Relaxed structures from a DFT study of an adlayer of CH3C on Si-terminated C54-TiSi2(111)

They can include metastable forms and reference structures, such as a clean host or a free molecule. Learned potentials proposed many of the starting structures, and made any amorphous part.

A slab (32 C, 48 H, 48 Si and 24 Ti atoms), relaxed in rev-vdW-DF2 with the first 30 atoms held:
152
Lattice="11.8869 0 0 -3.2621 11.4608 0 0 0 22.5" pbc="T T F"
Si 0.07 2.651 6
Si 6.014 2.651 6
Si 2.945 6.471 6
Si 8.889 6.471 6
Si -0.123 10.292 6
Si 5.82 10.292 6
Si 3.042 1.896 6.934
Si 8.986 1.896 6.934
Si -0.026 5.716 6.934
Si 5.917 5.716 6.934
Si 2.849 9.536 6.934
Si 8.792 9.536 6.934
Ti 5.072 0.384 7.256
Ti 11.016 0.384 7.256
Ti 2.004 4.204 7.256
Ti 7.947 4.204 7.256
Ti -1.065 8.024 7.256
Ti 4.879 8.024 7.256
Ti -0.968 3.448 8.19
Ti 4.975 3.448 8.19
Ti 1.907 7.269 8.19
Ti 7.85 7.269 8.19
Ti -1.162 11.089 8.19
Ti 4.782 11.089 8.19
Si 1.062 1.936 8.512
Si 7.005 1.936 8.512
Si 3.937 5.757 8.512
Si 9.88 5.757 8.512
Si 0.868 9.577 8.512
Si 6.812 9.577 8.512
Si 4.006 1.209 9.401
Si 9.955 1.209 9.405
Si 0.921 5.041 9.397
Si 6.874 5.045 9.404
Si 3.744 8.796 9.441
Si -2.187 8.793 9.454
Si 2.715 11.064 9.625
Si 8.657 11.063 9.637
Si 2.928 3.445 9.721
Si 8.867 3.431 9.759
Si -0.201 7.257 9.788
Si 5.724 7.257 9.762
Si -0.399 10.218 10.449
Si 5.54 10.189 10.45
Si 0.08 2.722 10.644
Si 6.032 2.695 10.624
Si 8.755 6.54 10.688
Si 2.801 6.527 10.752
Ti -1.087 4.975 10.962
Ti 4.881 4.963 10.95
Ti 1.696 8.801 11.01
Ti 7.644 8.817 11.03
Ti 2.076 1.124 11.117
Ti 8.029 1.088 11.13
Ti 5.199 0.472 11.824
Ti 11.135 0.498 11.835
Si 4.004 2.621 11.95
Si 9.94 2.667 11.965
Ti 1.946 4.224 12.027
Ti -1.219 8.275 12.108
Ti 4.64 8.26 12.121
Ti 7.835 4.173 12.271
Si 0.491 6.387 12.587
Si 6.506 6.592 12.59
Si 0.292 10.382 12.686
Si 6.214 10.403 12.684
C 2.129 9.816 12.824
C 8.069 9.892 12.835
C 3.462 0.917 12.885
C 9.39 0.961 12.884
C 4.257 4.131 12.935
C 10.035 4.179 13.002
Si 3.635 5.894 12.984
Si 9.572 6.019 12.993
Si 0.964 2.261 13.135
Si -2.233 11.038 13.146
Si 6.819 2.053 13.18
Si 3.673 10.943 13.196
C 7.856 6.068 13.737
C -0.955 6.933 13.8
C 4.852 6.96 13.798
C -0.995 9.829 13.816
C 4.969 9.805 13.832
C 1.798 5.448 13.877
C 7.544 3.577 14.07
C 1.622 3.952 14.075
C 0.458 0.955 14.247
C 2.068 9.14 14.21
C 8.027 9.192 14.208
C 6.357 0.783 14.344
H 1.167 8.518 14.271
H 2.944 8.49 14.324
H 8.881 8.509 14.291
H 7.124 8.578 14.293
C 3.446 1.081 14.388
C 9.375 1.098 14.387
C 4.758 4.019 14.366
C 10.64 4.018 14.387
H -0.425 4.726 14.501
H 5.594 4.712 14.488
H -0.815 3.026 14.558
H 5.155 3.027 14.608
H 3.796 2.062 14.7
H 9.695 2.082 14.717
H 2.438 0.97 14.784
H 8.369 0.958 14.786
H 4.073 0.339 14.877
H 10.024 0.363 14.858
H 4.006 4.255 15.132
H 2.057 9.829 15.07
H 8.054 9.871 15.075
H 9.938 4.208 15.209
C 7.869 6.204 15.25
H 1.966 7.202 15.195
C 1.934 6.122 15.25
C 4.956 7.048 15.303
C -0.925 7.053 15.308
C -0.92 9.892 15.345
C 5.061 9.876 15.361
C 1.675 3.494 15.515
H 1.823 2.427 15.621
C 7.589 3.401 15.552
H 7.866 7.261 15.551
H 5.838 7.591 15.641
C 0.112 0.89 15.726
H 7.008 5.743 15.74
H 8.768 5.776 15.704
H -1.83 7.544 15.681
H -0.081 7.624 15.7
H 4.091 7.567 15.736
H -0.956 10.922 15.712
H 5.075 10.909 15.716
C 6.024 0.765 15.819
H 2.847 5.803 15.765
H -0.893 6.072 15.811
H 4.991 6.064 15.796
H -1.761 9.384 15.831
H 5.965 9.413 15.774
H 0.001 9.467 15.76
H 7.766 2.368 15.857
H 1.097 5.842 15.898
H 4.2 9.411 15.858
H 6.65 3.713 16.043
H 8.389 3.981 16.027
H 8.196 11.437 16.014
H -0.492 1.738 16.084
H 0.742 3.748 16.051
H 2.482 3.974 16.083
H 2.191 11.338 16.135
H 5.452 1.643 16.158
H 6.944 0.737 16.433
H 1.025 0.881 16.351

A slab (32 C, 48 H, 48 Si and 24 Ti atoms), relaxed in rev-vdW-DF2 with the first 30 atoms held:
152
Lattice="11.8869 0 0 -3.2621 11.4608 0 0 0 22.5" pbc="T T F"
Si 0.07 2.651 6
Si 6.014 2.651 6
Si 2.945 6.471 6
Si 8.889 6.471 6
Si -0.123 10.292 6
Si 5.82 10.292 6
Si 3.042 1.896 6.934
Si 8.986 1.896 6.934
Si -0.026 5.716 6.934
Si 5.917 5.716 6.934
Si 2.849 9.536 6.934
Si 8.792 9.536 6.934
Ti 5.072 0.384 7.256
Ti 11.016 0.384 7.256
Ti 2.004 4.204 7.256
Ti 7.947 4.204 7.256
Ti -1.065 8.024 7.256
Ti 4.879 8.024 7.256
Ti -0.968 3.448 8.19
Ti 4.975 3.448 8.19
Ti 1.907 7.269 8.19
Ti 7.85 7.269 8.19
Ti -1.162 11.089 8.19
Ti 4.782 11.089 8.19
Si 1.062 1.936 8.512
Si 7.005 1.936 8.512
Si 3.937 5.757 8.512
Si 9.88 5.757 8.512
Si 0.868 9.577 8.512
Si 6.812 9.577 8.512
Si 4.02 1.209 9.36
Si 9.872 1.227 9.358
Si 6.846 5.041 9.436
Si 0.93 5.066 9.355
Si -2.163 8.845 9.366
Si 3.744 8.754 9.459
Si 8.82 3.526 9.647
Si -0.176 7.28 9.703
Si 8.593 11.118 9.692
Si 2.898 3.461 9.766
Si 2.734 11.082 9.757
Si 5.777 7.267 9.866
Si 5.483 10.143 10.433
Si 6.062 2.711 10.647
Si 8.692 6.498 10.633
Si -0.041 10.396 10.636
Si 0.132 2.748 10.668
Si 2.839 6.508 10.694
Ti 2.037 1.137 10.884
Ti -1.066 4.976 10.88
Ti 4.813 4.883 10.99
Ti 7.738 8.845 10.963
Ti 7.941 1.091 11.102
Ti 1.77 8.742 11.083
Si 9.85 2.647 11.709
Si -2.152 10.345 11.76
Si 4.039 2.57 11.895
Ti 7.86 4.21 11.987
Ti -1.164 7.96 11.979
Ti 5.063 0.328 12.061
Ti 4.663 8.146 12.164
Si 6.443 10.66 12.462
Si 0.767 6.511 12.555
C 9.684 1.077 12.69
Ti 1.785 3.678 12.747
Ti -0.117 0.839 12.801
C 10.048 4.208 12.826
Si 6.154 6.014 12.82
Si 9.463 5.967 12.8
C 8.206 10.14 12.826
C 2.475 9.478 12.949
C 3.952 3.966 13.057
Si 3.559 5.809 13.051
Si 0.492 9.789 13.09
Si 3.872 10.868 13.143
Si 6.826 2.095 13.312
Si 2.365 1.073 13.372
H -0.284 2.885 13.519
C 5.327 9.804 13.613
H 7.468 8.311 13.676
C -0.817 3.81 13.848
C 1.871 5.655 13.783
H 9.217 8.483 13.818
C 3.713 0.01 13.898
C 4.841 6.797 13.944
C 8.275 9.045 13.866
H -0.006 4.552 13.951
C 7.231 5.092 14.11
C -0.446 7.297 14.071
C 9.666 1.304 14.176
C -0.417 8.658 14.247
C 7.32 3.72 14.303
C 6.793 0.685 14.428
H 9.339 2.316 14.402
H 2.15 7.893 14.389
C 2.565 8.901 14.387
C 4.371 3.7 14.5
H 10.679 1.224 14.627
H 9.036 0.597 14.711
C 0.877 1.239 14.678
H 4.434 2.625 14.709
H 3.599 8.82 14.71
C 1.69 2.387 14.784
H 5.333 4.141 14.753
H 10.739 3.567 14.874
H 8.163 9.395 14.901
H 7.621 7.031 15.056
C 5.687 9.694 15.098
H 3.647 4.12 15.193
H -1.062 5.492 15.233
H 2.033 9.48 15.155
H -1.353 10.312 15.227
C 1.769 5.756 15.305
C 7.639 5.962 15.283
C -0.984 6.574 15.297
H 6.295 8.812 15.303
C 3.978 0.186 15.391
C 4.787 6.836 15.464
H 9.902 6.963 15.504
C -1.031 9.3 15.466
H 6.278 10.543 15.476
H 4.528 1.112 15.589
C 7.847 3.338 15.681
H 0.986 5.109 15.717
H 8.632 5.706 15.658
H 1.565 6.776 15.665
H 8.413 11.095 15.709
H 8.017 2.279 15.816
H 2.699 5.464 15.8
H 3.882 7.345 15.823
H 4.815 9.622 15.762
C 0.357 0.546 15.927
C 6.814 0.476 15.93
H 8.792 3.853 15.92
H 4.773 5.824 15.902
H 5.624 7.353 15.938
H -1.893 8.758 15.872
H 1.283 10.842 15.864
H 3.046 0.257 15.967
H 6.953 5.782 16.124
C 1.964 2.783 16.229
H -0.382 6.82 16.184
H 3.154 10.96 16.232
H 7.855 0.484 16.307
H -0.285 9.361 16.277
H 2.639 3.619 16.394
H -0.311 1.229 16.486
H 6.275 1.244 16.506
H 7.118 3.653 16.451
H 1.163 0.275 16.628
H 1.001 3.054 16.699
H 2.362 1.938 16.813

A slab (32 C, 48 H, 48 Si and 24 Ti atoms), relaxed in rev-vdW-DF2 with the first 30 atoms held:
152
Lattice="11.8869 0 0 -3.2621 11.4608 0 0 0 22.5" pbc="T T F"
Si 0.07 2.651 6
Si 6.014 2.651 6
Si 2.945 6.471 6
Si 8.889 6.471 6
Si -0.123 10.292 6
Si 5.82 10.292 6
Si 3.042 1.896 6.934
Si 8.986 1.896 6.934
Si -0.026 5.716 6.934
Si 5.917 5.716 6.934
Si 2.849 9.536 6.934
Si 8.792 9.536 6.934
Ti 5.072 0.384 7.256
Ti 11.016 0.384 7.256
Ti 2.004 4.204 7.256
Ti 7.947 4.204 7.256
Ti -1.065 8.024 7.256
Ti 4.879 8.024 7.256
Ti -0.968 3.448 8.19
Ti 4.975 3.448 8.19
Ti 1.907 7.269 8.19
Ti 7.85 7.269 8.19
Ti -1.162 11.089 8.19
Ti 4.782 11.089 8.19
Si 1.062 1.936 8.512
Si 7.005 1.936 8.512
Si 3.937 5.757 8.512
Si 9.88 5.757 8.512
Si 0.868 9.577 8.512
Si 6.812 9.577 8.512
Si 4.024 1.208 9.385
Si 9.879 1.221 9.382
Si 0.991 5.018 9.444
Si -2.146 8.85 9.372
Si 6.872 5.028 9.465
Si 3.755 8.747 9.47
Si 2.939 3.447 9.708
Si 8.834 3.503 9.653
Si -0.18 7.245 9.706
Si 8.615 11.15 9.686
Si 2.74 11.086 9.777
Si 5.815 7.257 9.89
Si 5.483 10.147 10.449
Si 0.108 2.74 10.615
Si 8.698 6.464 10.639
Si 6.018 2.671 10.676
Si 2.785 6.458 10.717
Si -0.058 10.412 10.653
Ti 2.015 1.171 10.945
Ti -1.068 4.942 10.89
Ti 4.849 4.893 10.997
Ti 7.767 8.867 10.981
Ti 7.952 1.093 11.138
Ti 1.77 8.749 11.087
Si -2.173 10.425 11.747
Si 9.894 2.614 11.755
Si 3.96 2.61 11.957
Ti 7.883 4.15 11.979
Ti 1.932 4.201 11.958
Ti -1.222 7.963 11.98
Ti 5.017 0.35 12.098
Ti 4.71 8.088 12.161
Si 0.718 6.555 12.523
Si 6.471 10.718 12.457
C 9.875 1.093 12.815
Si 9.447 5.892 12.828
C 8.222 10.121 12.843
C 10.087 4.147 12.871
H 7.666 7.974 12.863
C 2.478 9.403 12.957
C 4.075 4.073 13.09
Si 5.964 5.63 13.075
Si 3.531 5.903 13.064
Si 0.484 9.74 13.096
Si 3.878 10.781 13.106
Ti -0.055 0.674 13.379
Si 2.441 1.034 13.382
Si 6.846 1.999 13.428
C 8.241 8.767 13.461
H -0.152 2.882 13.571
H 9.254 8.375 13.64
C 5.376 9.75 13.553
C 1.838 5.676 13.688
C -0.749 3.77 13.901
H 0.03 4.532 13.962
C 4.842 6.814 14.011
C 0.453 11.384 13.984
C -0.475 7.245 14.061
C -0.488 8.614 14.215
C 9.662 1.335 14.285
H 9.293 2.348 14.434
C 7.053 4.857 14.36
H 2.246 7.828 14.418
H 7.737 8.72 14.429
C 2.555 8.877 14.413
C 6.789 0.527 14.452
C 4.207 3.575 14.537
H 4.848 2.682 14.616
C 7.24 3.509 14.558
H 8.983 0.622 14.748
H 3.57 8.929 14.806
H 10.599 1.28 14.904
H 3.214 3.285 14.885
H 10.786 3.545 14.923
C 5.785 9.666 15.025
C 1.334 1.31 15.117
H 7.463 6.864 15.111
H 1.911 9.402 15.128
H 4.617 4.303 15.246
H -1.052 5.441 15.245
C 1.787 5.567 15.206
H -1.437 10.27 15.193
C 0.441 0.319 15.333
C -0.971 6.522 15.305
H 6.289 8.722 15.252
H 6.492 10.455 15.319
C 7.544 5.817 15.423
C -1.177 9.232 15.402
C 3.954 0.054 15.481
C 4.724 6.869 15.538
H 0.937 4.98 15.577
H 2.688 5.105 15.622
H -1.963 6.904 15.568
H 4.451 1.006 15.708
H 8.585 5.622 15.697
H 1.703 6.553 15.695
H -2.109 8.718 15.676
H 4.949 9.716 15.734
C 6.803 0.306 15.948
C 7.876 3.181 15.906
H 1.482 3.3 15.939
H 3.803 7.372 15.858
H 1.296 10.727 15.936
H 3.011 0.058 16.045
H 4.699 5.872 16.003
H 5.542 7.396 16.037
H 8.093 2.131 16.062
H 8.816 3.737 16.068
C 1.695 2.268 16.23
H -0.323 6.772 16.16
H 3.142 10.79 16.249
H 7.843 0.312 16.326
H 6.953 5.696 16.347
H -0.528 9.204 16.294
H 6.265 1.075 16.524
H 2.753 2.227 16.528
H 8.27 10.264 16.64
H 7.187 3.498 16.709
C 8.536 11.331 16.661
H 10.871 0.412 16.927
H 1.091 2.052 17.125
H 0.63 0.026 17.484

A slab (32 C, 48 H, 48 Si and 24 Ti atoms), relaxed in rev-vdW-DF2 with the first 30 atoms held:
152
Lattice="11.8869 0 0 -3.2621 11.4608 0 0 0 22.5" pbc="T T F"
Si 0.07 2.651 6
Si 6.014 2.651 6
Si 2.945 6.471 6
Si 8.889 6.471 6
Si -0.123 10.292 6
Si 5.82 10.292 6
Si 3.042 1.896 6.934
Si 8.986 1.896 6.934
Si -0.026 5.716 6.934
Si 5.917 5.716 6.934
Si 2.849 9.536 6.934
Si 8.792 9.536 6.934
Ti 5.072 0.384 7.256
Ti 11.016 0.384 7.256
Ti 2.004 4.204 7.256
Ti 7.947 4.204 7.256
Ti -1.065 8.024 7.256
Ti 4.879 8.024 7.256
Ti -0.968 3.448 8.19
Ti 4.975 3.448 8.19
Ti 1.907 7.269 8.19
Ti 7.85 7.269 8.19
Ti -1.162 11.089 8.19
Ti 4.782 11.089 8.19
Si 1.062 1.936 8.512
Si 7.005 1.936 8.512
Si 3.937 5.757 8.512
Si 9.88 5.757 8.512
Si 0.868 9.577 8.512
Si 6.812 9.577 8.512
Si 4.004 1.231 9.41
Si 9.947 1.231 9.41
Si 0.927 5.013 9.391
Si 6.87 5.013 9.391
Si -2.248 8.839 9.359
Si 3.696 8.839 9.359
Si -0.207 7.231 9.616
Si 5.736 7.231 9.616
Si 2.964 3.505 9.815
Si 8.907 3.505 9.815
Si 2.674 11.123 9.783
Si 8.617 11.123 9.783
Si -0.45 10.143 10.376
Si 5.493 10.143 10.376
Si 0.225 2.763 10.738
Si 6.168 2.763 10.738
Si 2.755 6.517 10.663
Si 8.698 6.517 10.663
Ti 1.649 8.769 10.945
Ti 7.593 8.769 10.946
Ti -1.036 5.086 11.025
Ti 4.908 5.086 11.025
Ti 2.158 1.02 11.166
Ti 8.101 1.02 11.166
Ti -1.183 8.051 11.812
Ti 4.761 8.051 11.812
Si 4.148 2.893 12.051
Si 10.091 2.892 12.05
Si -2.579 10.093 12.187
Si 3.365 10.093 12.187
Ti 5.175 0.643 12.31
Ti 11.118 0.642 12.31
Ti 2.003 4.232 12.311
Ti 7.946 4.232 12.312
Si 0.822 6.644 12.299
Si 6.765 6.644 12.299
Si -0.022 10.323 12.628
Si 5.921 10.323 12.628
Si 3.614 6.224 12.968
Si 9.557 6.224 12.968
C 1.707 9.872 12.983
C 7.65 9.872 12.983
C 2.941 0.62 13.125
C 8.885 0.62 13.126
C 4.263 4.476 13.077
C 10.206 4.476 13.077
Si 1.317 1.897 13.256
Si 7.26 1.897 13.256
C 1.922 6.169 13.69
C 7.866 6.169 13.69
C -1.371 9.218 13.652
C 4.572 9.218 13.652
C -1.248 7.731 13.834
C 4.695 7.732 13.834
C -0.07 1.062 14.116
C 5.874 1.063 14.116
C 1.784 3.449 14.115
C 7.727 3.449 14.115
C 1.675 9.201 14.332
C 7.619 9.201 14.333
H 2.5 8.494 14.416
H 8.443 8.494 14.416
H 0.771 8.595 14.428
H 6.714 8.595 14.428
C -1.125 4.166 14.452
C 4.818 4.166 14.452
H 5.796 4.65 14.532
H -0.147 4.652 14.532
C 3.19 0.875 14.605
C 9.134 0.875 14.606
H 5.014 3.098 14.579
H 10.96 3.098 14.578
H 3.642 1.859 14.751
H 9.585 1.859 14.752
H -2.025 10.911 14.789
H 3.918 10.912 14.79
H 3.851 0.121 15.025
H 9.795 0.121 15.026
C -1.56 9.946 14.972
C 4.383 9.947 14.972
H 2.292 0.847 15.23
H 8.235 0.847 15.23
C 1.768 6.228 15.192
C 7.711 6.228 15.192
H 1.712 9.895 15.187
H 7.656 9.895 15.187
H 4.176 4.492 15.281
H 10.119 4.491 15.281
C -1.144 7.296 15.278
C 4.799 7.296 15.278
H -0.934 6.235 15.391
H 5.01 6.235 15.39
H -0.611 10.09 15.508
H 5.332 10.09 15.509
C -0.127 1.021 15.627
C 5.816 1.021 15.627
C 1.84 3.41 15.613
C 7.783 3.41 15.614
H 0.916 5.66 15.576
H 6.859 5.66 15.576
H 1.632 7.252 15.562
H 7.575 7.252 15.562
H -2.214 9.394 15.65
H 3.729 9.394 15.65
H 2.649 5.847 15.716
H 8.592 5.847 15.716
H -2.078 7.499 15.823
H 3.865 7.499 15.824
H -0.358 7.85 15.812
H 5.585 7.85 15.813
H 5.359 0.09 16.001
H 11.303 0.09 16.001
H 5.203 1.84 16.049
H 11.148 1.84 16.049
H 2.092 2.434 16.044
H 8.035 2.434 16.044
H 2.581 4.095 16.038
H 8.524 4.096 16.038
H 0.84 1.087 16.144
H 6.782 1.087 16.145
H 0.871 3.688 16.066
H 6.813 3.687 16.066

A slab (48 Si and 24 Ti atoms), relaxed in rev-vdW-DF2 with the first 30 atoms held:
72
Lattice="11.8869 0 0 -3.2621 11.4608 0 0 0 22.5" pbc="T T F"
Si 0.07 2.651 6
Si 6.014 2.651 6
Si 2.945 6.471 6
Si 8.889 6.471 6
Si -0.123 10.292 6
Si 5.82 10.292 6
Si 3.042 1.896 6.934
Si 8.986 1.896 6.934
Si -0.026 5.716 6.934
Si 5.917 5.716 6.934
Si 2.849 9.536 6.934
Si 8.792 9.536 6.934
Ti 5.072 0.384 7.256
Ti 11.016 0.384 7.256
Ti 2.004 4.204 7.256
Ti 7.947 4.204 7.256
Ti -1.065 8.024 7.256
Ti 4.879 8.024 7.256
Ti -0.968 3.448 8.19
Ti 4.975 3.448 8.19
Ti 1.907 7.269 8.19
Ti 7.85 7.269 8.19
Ti -1.162 11.089 8.19
Ti 4.782 11.089 8.19
Si 1.062 1.936 8.512
Si 7.005 1.936 8.512
Si 3.937 5.757 8.512
Si 9.88 5.757 8.512
Si 0.868 9.577 8.512
Si 6.812 9.577 8.512
Si 3.997 1.211 9.459
Si 9.941 1.21 9.459
Si 0.929 5.031 9.459
Si 6.872 5.031 9.458
Si -2.14 8.851 9.458
Si 3.803 8.851 9.458
Si 2.919 3.452 9.735
Si 8.864 3.452 9.736
Si -0.148 7.273 9.735
Si 5.796 7.273 9.735
Si 2.727 11.093 9.735
Si 8.671 11.093 9.738
Si -0.048 2.701 10.538
Si 5.894 2.702 10.538
Si 2.826 6.522 10.538
Si 8.769 6.522 10.537
Si -0.242 10.343 10.537
Si 5.701 10.342 10.538
Ti 1.993 1.184 11.129
Ti 7.934 1.183 11.128
Ti -1.078 5.004 11.127
Ti 4.867 5.003 11.128
Ti 1.798 8.823 11.127
Ti 7.742 8.824 11.129
Ti 4.924 0.448 11.899
Ti 10.868 0.448 11.9
Ti 1.855 4.268 11.9
Ti 7.8 4.268 11.899
Ti -1.213 8.089 11.898
Ti 4.731 8.089 11.899
Si 9.749 2.749 12.261
Si 3.808 2.752 12.262
Si 0.738 6.57 12.26
Si 6.681 6.57 12.262
Si -2.33 10.391 12.262
Si 3.613 10.391 12.261
Si 0.198 2.606 12.896
Si 6.143 2.604 12.896
Si 3.073 6.427 12.897
Si 9.016 6.425 12.895
Si 0.006 10.244 12.895
Si 5.948 10.246 12.897
